Relaxed crystal structures

Hf2PNSe (P-3m1), relaxed in r2SCAN+rVV10:
{"group": "P-3m1", "cell": {"a": 3.6, "c": 16.838}, "sites": [["Hf", "2d", "1/3", "2/3", 0.0769], ["Hf", "2d", "1/3", "2/3", 0.2913], ["P", "2c", 0, 0, 0.1951], ["N", "2d", "1/3", "2/3", 0.9478], ["Se", "2c", 0, 0, 0.3902]]}

Hf2PNSe (R-3m), relaxed in r2SCAN+rVV10:
{"group": "R-3m", "cell": {"a": 3.646, "c": 47.391}, "sites": [["Hf", "6c", 0, 0, 0.6938], ["Hf", "6c", 0, 0, 0.4338], ["P", "6c", 0, 0, 0.0683], ["N", "6c", 0, 0, 0.3513], ["Se", "6c", 0, 0, 0.8011]]}

Hf2PNSe (Pnma), relaxed in r2SCAN+rVV10:
{"group": "Pnma", "cell": {"a": 15.116, "b": 3.604, "c": 6.594}, "sites": [["Hf", "4c", 0.0409, 0.25, 0.1904], ["Hf", "4c", 0.162, 0.25, 0.7896], ["N", "4c", 0.0299, 0.25, 0.8671], ["Se", "4c", 0.0998, 0.75, 0.5119], ["P", "4c", 0.1866, 0.75, 0.0612]]}

Hf2P3 (P63/mmc), no spin, relaxed in r2SCAN+rVV10:
{"group": "P6_3/mmc", "cell": {"a": 3.702, "c": 16.51}, "sites": [["Hf", "4f", "1/3", "2/3", 0.1517], ["P", "4e", 0, 0, 0.066], ["P", "2d", "1/3", "2/3", 0.75]]}

Hf2PNSe (P-3m1), relaxed in r2SCAN+rVV10:
{"group": "P-3m1", "cell": {"a": 3.627, "c": 77.308}, "sites": [["N", "2d", "1/3", "2/3", 0.9888], ["Hf", "2d", "1/3", "2/3", 0.0166], ["Se", "2c", 0, 0, 0.0423], ["Hf", "2d", "1/3", "2/3", 0.068], ["N", "2d", "1/3", "2/3", 0.9265], ["N", "2d", "1/3", "2/3", 0.0959], ["Hf", "2d", "1/3", "2/3", 0.8987], ["Se", "2c", 0, 0, 0.127], ["Hf", "2d", "1/3", "2/3", 0.8473], ["N", "2d", "1/3", "2/3", 0.158], ["N", "2d", "1/3", "2/3", 0.8193], ["Hf", "2d", "1/3", "2/3", 0.186], ["P", "2c", 0, 0, 0.2113], ["Hf", "2d", "1/3", "2/3", 0.2314], ["P", "2d", "1/3", "2/3", 0.7489], ["Hf", "2c", 0, 0, 0.2703], ["P", "2d", "1/3", "2/3", 0.2913], ["Hf", "2c", 0, 0, 0.3124], ["Se", "2d", "1/3", "2/3", 0.667], ["Se", "2d", "1/3", "2/3", 0.3717], ["Hf", "2c", 0, 0, 0.3922], ["P", "2d", "1/3", "2/3", 0.5871], ["Hf", "2c", 0, 0, 0.4336], ["Se", "2d", "1/3", "2/3", 0.4543], ["P", "2d", "1/3", "2/3", 0.5074]]}

Hf2PNSe (R-3m), relaxed in r2SCAN+rVV10:
{"group": "R-3m", "cell": {"a": 3.635, "c": 95.249}, "sites": [["Hf", "3a", 0, 0, 0], ["Hf", "3b", 0, 0, 0.5], ["P", "6c", 0, 0, 0.683], ["Hf", "6c", 0, 0, 0.0369], ["N", "6c", 0, 0, 0.3745], ["N", "6c", 0, 0, 0.0597], ["Hf", "6c", 0, 0, 0.3972], ["P", "6c", 0, 0, 0.7512], ["Hf", "6c", 0, 0, 0.4342], ["Se", "6c", 0, 0, 0.1177], ["Se", "6c", 0, 0, 0.8165]]}

Hf2PNSe (P21/m), relaxed in r2SCAN+rVV10:
{"group": "P2_1/m", "cell": {"a": 6.302, "b": 3.642, "c": 16.127, "beta": 98.04}, "sites": [["Hf", "2e", 0.2362, 0.75, 0.9919], ["P", "2e", 0.9603, 0.75, 0.0987], ["P", "2e", 0.4436, 0.25, 0.0955], ["Hf", "2e", 0.3299, 0.75, 0.197], ["Se", "2e", 0.6857, 0.75, 0.2977], ["Se", "2e", 0.1653, 0.25, 0.2896], ["Hf", "2e", 0.3914, 0.75, 0.4204], ["Hf", "2e", 0.8828, 0.25, 0.4194], ["N", "2e", 0.0662, 0.75, 0.4446], ["N", "2e", 0.5612, 0.25, 0.4462]]}

Hf2PNSe (P-3m1), relaxed in r2SCAN+rVV10:
{"group": "P-3m1", "cell": {"a": 3.636, "c": 16.021}, "sites": [["Hf", "2d", "1/3", "2/3", 0.0801], ["Hf", "2d", "1/3", "2/3", 0.3001], ["P", "2c", 0, 0, 0.2028], ["N", "2d", "1/3", "2/3", 0.945], ["Se", "2d", "1/3", "2/3", 0.6]]}

Hf2PNSe (R3m), relaxed in r2SCAN+rVV10:
{"group": "R3m", "cell": {"a": 3.613, "c": 47.57}, "sites": [["Se", "3a", 0, 0, 0.9338], ["Hf", "3a", 0, 0, 0.6405], ["N", "3a", 0, 0, 0.3182], ["N", "3a", 0, 0, 0.6888], ["Hf", "3a", 0, 0, 0.3621], ["P", "3a", 0, 0, 0.073], ["Hf", "3a", 0, 0, 0.4375], ["P", "3a", 0, 0, 0.8056], ["Hf", "3a", 0, 0, 0.5065], ["Se", "3a", 0, 0, 0.2064]]}
